Relaxed structures from a DFT study of H2S adsorbed on AlN(0001), with OH on three in four of the top Al atoms and H2O on the rest

They can include metastable forms and reference structures, such as a clean host or a free molecule. Learned potentials proposed many of the starting structures, and made any amorphous part.

A slab (Al48H26N48O12S), relaxed in r2SCAN+rVV10 with the first 57 atoms held:
135
Lattice="10.7517 0 0 -5.3759 9.3113 0 0 0 28" pbc="T T F"
H 1.787 0.009 5.001
H -0.886 1.552 5
H 1.787 3.095 5.001
H 7.163 3.113 5
H 4.49 4.656 5.001
H 1.786 6.216 5.001
H 7.163 6.199 5.001
H -0.886 7.76 5.001
H 1.787 9.302 5.001
N 7.169 0.002 6.023
N 4.48 1.552 6.023
N 9.854 1.552 6.022
N 1.793 3.105 6.023
N 7.169 3.102 6.023
N -0.896 4.656 6.023
N 4.478 4.656 6.023
N -3.583 6.209 6.023
N 1.793 6.206 6.023
N -0.898 7.76 6.023
N 4.48 7.759 6.023
N -3.583 9.31 6.023
Al 3.62 0.064 6.588
Al 0.896 1.552 6.617
Al 6.199 1.552 6.587
Al 3.621 3.04 6.587
Al -1.756 3.167 6.588
Al 0.823 4.655 6.587
Al 6.272 4.655 6.618
Al -1.755 6.144 6.587
Al 3.62 6.271 6.587
Al 0.896 7.76 6.617
Al 6.199 7.759 6.587
Al 3.621 9.248 6.588
N 3.584 0 8.482
N 8.96 0 8.482
N 0.896 1.552 8.482
N 6.272 1.552 8.482
N -1.792 3.104 8.482
N 3.584 3.104 8.482
N 0.896 4.656 8.482
N 6.272 4.656 8.482
N -1.792 6.207 8.482
N 3.584 6.207 8.482
N -4.48 7.759 8.482
N 0.896 7.759 8.482
Al 1.792 0 9.071
Al 7.168 0 9.071
Al -0.896 1.552 9.071
Al 4.48 1.552 9.071
Al 1.792 3.104 9.071
Al 7.168 3.104 9.071
Al -0.896 4.656 9.071
Al 4.48 4.656 9.071
Al -3.584 6.207 9.071
Al 1.792 6.207 9.071
Al -0.896 7.759 9.071
Al 4.48 7.759 9.071
N 1.782 0.009 10.946
N 9.849 1.555 10.942
N 7.16 3.11 10.948
N -3.577 6.198 10.946
N 4.484 7.752 10.943
N 4.481 1.555 10.952
N 1.795 3.11 10.961
N -0.884 4.65 10.956
N 4.484 4.653 10.955
N 1.786 6.21 10.966
N -0.894 7.762 10.958
N 1.79 9.305 10.956
Al 3.575 0.01 11.545
Al 6.276 7.749 11.545
Al 3.593 9.304 11.55
Al 0.882 1.566 11.557
Al 6.274 1.556 11.564
Al 3.589 3.104 11.587
Al 8.951 3.108 11.567
Al 0.899 4.654 11.607
Al 6.272 4.658 11.586
Al -1.785 6.194 11.561
Al 3.587 6.205 11.57
Al 0.895 7.759 11.578
N 3.549 0.008 13.425
N 6.281 1.543 13.445
N 0.86 1.565 13.426
N 8.936 3.107 13.435
N -1.766 6.195 13.437
N 3.59 6.211 13.443
N -4.459 7.75 13.415
N 3.594 9.288 13.42
N 3.602 3.091 13.476
N 0.911 4.655 13.52
N 6.276 4.672 13.466
N 0.878 7.772 13.484
Al 1.753 0.011 13.96
Al 7.189 0.007 14.003
Al 9.816 1.553 14.04
Al -0.927 7.764 13.978
Al 4.49 1.526 14.069
Al 1.801 3.072 14.094
Al 7.153 3.108 14.087
Al -0.907 4.628 14.099
Al 4.483 4.667 14.084
Al -3.562 6.216 14.066
Al 1.814 6.224 14.087
Al 4.505 7.75 14.052
O 1.524 0.068 15.793
O 4.57 1.131 15.79
O 9.569 1.422 15.777
O 1.791 2.697 15.813
O 6.886 3.046 15.819
O -1.161 4.426 15.817
O 4.356 4.797 15.828
O -3.375 6.439 15.814
O 1.955 6.492 15.832
O -1.148 7.887 15.809
O 4.722 7.89 15.801
O 2.062 9.191 15.837
H -2.039 7.474 16.044
H -4.718 8.896 16.021
H -1.089 8.878 16.049
H 8.275 0.404 16.066
H 1.51 1.036 16.064
H 2.174 8.229 16.082
H -1.073 2.266 16.235
H -2.953 5.672 16.224
H 2.72 6.021 16.2
H 4.993 7.059 16.214
H 5.314 1.534 16.258
H 2.506 3.067 16.34
H 5.057 4.332 16.303
H 7.635 3.31 16.361
H -0.693 4.897 16.521
H 0.781 6.413 17.383
S -0.08 6.23 18.418
H 0.695 5.288 18.978

A slab (Al48H26N48O12S), relaxed in r2SCAN+rVV10 with the first 57 atoms held:
135
Lattice="10.7517 0 0 -5.3759 9.3113 0 0 0 28" pbc="T T F"
H 1.787 0.009 5.001
H -0.886 1.552 5
H 1.787 3.095 5.001
H 7.163 3.113 5
H 4.49 4.656 5.001
H 1.786 6.216 5.001
H 7.163 6.199 5.001
H -0.886 7.76 5.001
H 1.787 9.302 5.001
N 7.169 0.002 6.023
N 4.48 1.552 6.023
N 9.854 1.552 6.022
N 1.793 3.105 6.023
N 7.169 3.102 6.023
N -0.896 4.656 6.023
N 4.478 4.656 6.023
N -3.583 6.209 6.023
N 1.793 6.206 6.023
N -0.898 7.76 6.023
N 4.48 7.759 6.023
N -3.583 9.31 6.023
Al 3.62 0.064 6.588
Al 0.896 1.552 6.617
Al 6.199 1.552 6.587
Al 3.621 3.04 6.587
Al -1.756 3.167 6.588
Al 0.823 4.655 6.587
Al 6.272 4.655 6.618
Al -1.755 6.144 6.587
Al 3.62 6.271 6.587
Al 0.896 7.76 6.617
Al 6.199 7.759 6.587
Al 3.621 9.248 6.588
N 3.584 0 8.482
N 8.96 0 8.482
N 0.896 1.552 8.482
N 6.272 1.552 8.482
N -1.792 3.104 8.482
N 3.584 3.104 8.482
N 0.896 4.656 8.482
N 6.272 4.656 8.482
N -1.792 6.207 8.482
N 3.584 6.207 8.482
N -4.48 7.759 8.482
N 0.896 7.759 8.482
Al 1.792 0 9.071
Al 7.168 0 9.071
Al -0.896 1.552 9.071
Al 4.48 1.552 9.071
Al 1.792 3.104 9.071
Al 7.168 3.104 9.071
Al -0.896 4.656 9.071
Al 4.48 4.656 9.071
Al -3.584 6.207 9.071
Al 1.792 6.207 9.071
Al -0.896 7.759 9.071
Al 4.48 7.759 9.071
N 1.782 0.009 10.946
N 9.849 1.555 10.943
N 7.161 3.11 10.95
N -3.577 6.198 10.946
N 4.484 7.753 10.944
N 4.481 1.555 10.953
N 1.795 3.109 10.961
N -0.883 4.65 10.956
N 4.484 4.653 10.955
N 1.786 6.21 10.964
N -0.895 7.762 10.956
N 1.79 9.305 10.955
Al 3.575 0.01 11.545
Al 6.276 7.748 11.546
Al 0.882 1.566 11.557
Al 6.274 1.556 11.564
Al 3.589 3.105 11.588
Al 8.951 3.108 11.57
Al 0.9 4.654 11.605
Al 6.272 4.658 11.587
Al -1.785 6.194 11.559
Al 3.587 6.205 11.569
Al 0.895 7.759 11.575
Al 3.593 9.304 11.551
N 3.549 0.007 13.426
N 6.28 1.543 13.446
N 0.86 1.564 13.426
N 8.937 3.109 13.44
N -1.765 6.195 13.434
N 3.59 6.211 13.441
N -4.459 7.748 13.416
N 3.594 9.289 13.422
N 3.602 3.092 13.478
N 0.914 4.655 13.516
N 6.277 4.672 13.468
N 0.877 7.773 13.477
Al 1.752 0.01 13.96
Al 7.188 0.005 14.002
Al 9.816 1.553 14.046
Al -0.924 7.763 13.977
Al 4.488 1.527 14.067
Al 1.801 3.071 14.094
Al 7.153 3.107 14.089
Al -0.901 4.631 14.098
Al 4.483 4.669 14.086
Al -3.56 6.217 14.066
Al 1.814 6.226 14.083
Al 4.504 7.749 14.053
O 1.515 0.054 15.793
O 4.561 1.136 15.79
O 9.575 1.413 15.78
O 1.766 2.701 15.812
O 6.89 3.041 15.821
O -1.136 4.476 15.826
O 4.362 4.811 15.83
O -3.333 6.426 15.815
O 1.924 6.517 15.821
O -1.152 7.899 15.812
O 4.729 7.878 15.802
O 2.035 9.14 15.834
H -2.05 7.477 16.025
H 2.112 8.152 16.046
H -4.723 8.866 16.016
H -1.104 8.897 16.034
H 8.247 0.319 16.092
H 1.486 1.018 16.07
H -2.838 5.671 16.171
H 2.655 6.035 16.236
H 4.946 7.033 16.217
H 5.307 1.539 16.256
H -1.045 2.245 16.252
H 5.058 4.34 16.305
H 2.448 3.096 16.364
H 7.636 3.292 16.372
H -0.522 4.814 16.492
H 0.037 6.937 17.672
S 0.45 5.913 18.433
H -0.577 6.038 19.291

A slab (Al48H26N48O12S), relaxed in r2SCAN+rVV10 with the first 57 atoms held:
135
Lattice="10.7517 0 0 -5.3759 9.3113 0 0 0 28" pbc="T T F"
H 1.787 0.009 5.001
H -0.886 1.552 5
H 1.787 3.095 5.001
H 7.163 3.113 5
H 4.49 4.656 5.001
H 1.786 6.216 5.001
H 7.163 6.199 5.001
H -0.886 7.76 5.001
H 1.787 9.302 5.001
N 7.169 0.002 6.023
N 4.48 1.552 6.023
N 9.854 1.552 6.022
N 1.793 3.105 6.023
N 7.169 3.102 6.023
N -0.896 4.656 6.023
N 4.478 4.656 6.023
N -3.583 6.209 6.023
N 1.793 6.206 6.023
N -0.898 7.76 6.023
N 4.48 7.759 6.023
N -3.583 9.31 6.023
Al 3.62 0.064 6.588
Al 0.896 1.552 6.617
Al 6.199 1.552 6.587
Al 3.621 3.04 6.587
Al -1.756 3.167 6.588
Al 0.823 4.655 6.587
Al 6.272 4.655 6.618
Al -1.755 6.144 6.587
Al 3.62 6.271 6.587
Al 0.896 7.76 6.617
Al 6.199 7.759 6.587
Al 3.621 9.248 6.588
N 3.584 0 8.482
N 8.96 0 8.482
N 0.896 1.552 8.482
N 6.272 1.552 8.482
N -1.792 3.104 8.482
N 3.584 3.104 8.482
N 0.896 4.656 8.482
N 6.272 4.656 8.482
N -1.792 6.207 8.482
N 3.584 6.207 8.482
N -4.48 7.759 8.482
N 0.896 7.759 8.482
Al 1.792 0 9.071
Al 7.168 0 9.071
Al -0.896 1.552 9.071
Al 4.48 1.552 9.071
Al 1.792 3.104 9.071
Al 7.168 3.104 9.071
Al -0.896 4.656 9.071
Al 4.48 4.656 9.071
Al -3.584 6.207 9.071
Al 1.792 6.207 9.071
Al -0.896 7.759 9.071
Al 4.48 7.759 9.071
N 1.783 0.009 10.947
N 9.847 1.558 10.947
N 7.17 6.197 10.944
N 4.483 7.755 10.944
N 4.486 1.554 10.956
N 1.798 3.103 10.956
N 7.164 3.109 10.955
N -0.884 4.65 10.954
N 4.481 4.653 10.955
N 1.788 6.212 10.959
N -0.896 7.762 10.954
N 1.789 9.306 10.958
Al 3.577 0.01 11.547
Al 6.276 7.75 11.545
Al 0.88 1.565 11.559
Al 6.277 1.556 11.576
Al 3.59 3.102 11.588
Al 8.953 3.113 11.579
Al 0.907 4.652 11.588
Al 6.268 4.656 11.585
Al -1.789 6.195 11.553
Al 3.587 6.207 11.57
Al 0.891 7.757 11.573
Al 3.591 9.306 11.553
N 3.552 0.006 13.428
N 0.855 1.561 13.43
N -1.778 6.195 13.423
N 3.588 6.215 13.444
N -4.46 7.749 13.415
N 3.591 9.293 13.424
N 6.292 1.544 13.469
N 3.602 3.087 13.476
N 8.946 3.126 13.462
N 0.93 4.649 13.479
N 6.266 4.667 13.462
N 0.869 7.765 13.476
Al 1.755 0.009 13.961
Al -0.935 7.756 13.982
Al 1.81 9.302 14.004
Al 4.49 1.525 14.082
Al 9.813 1.558 14.054
Al 1.8 3.07 14.086
Al 7.157 3.123 14.101
Al -0.876 4.654 14.082
Al 4.475 4.666 14.085
Al -3.569 6.206 14.054
Al 1.809 6.215 14.071
Al 4.504 7.753 14.052
O 1.51 0.052 15.793
O 4.509 1.123 15.797
O 9.51 1.391 15.774
O 1.778 2.697 15.808
O 6.915 3.264 15.83
O -0.82 4.67 15.829
O 4.352 4.796 15.83
O -3.398 6.392 15.807
O 1.854 6.447 15.825
O -1.207 7.805 15.804
O 4.704 7.883 15.804
O 2.013 9.079 15.835
H -2.067 7.3 16.029
H 2.023 8.086 16.048
H -4.731 8.874 16.018
H 8.25 0.196 16.107
H 1.501 1.017 16.067
H -1.209 8.759 16.101
H -0.04 5.1 16.202
H 2.596 5.987 16.247
H 4.942 7.04 16.212
H 5.183 1.555 16.332
H 2.501 3.057 16.332
H 5.063 4.342 16.3
H 7.504 5.552 16.261
H -1.05 2.125 16.367
H 7.488 2.802 16.452
H -1.504 4.061 17.453
S 8.757 3.443 18.571
H -0.793 2.933 18.887
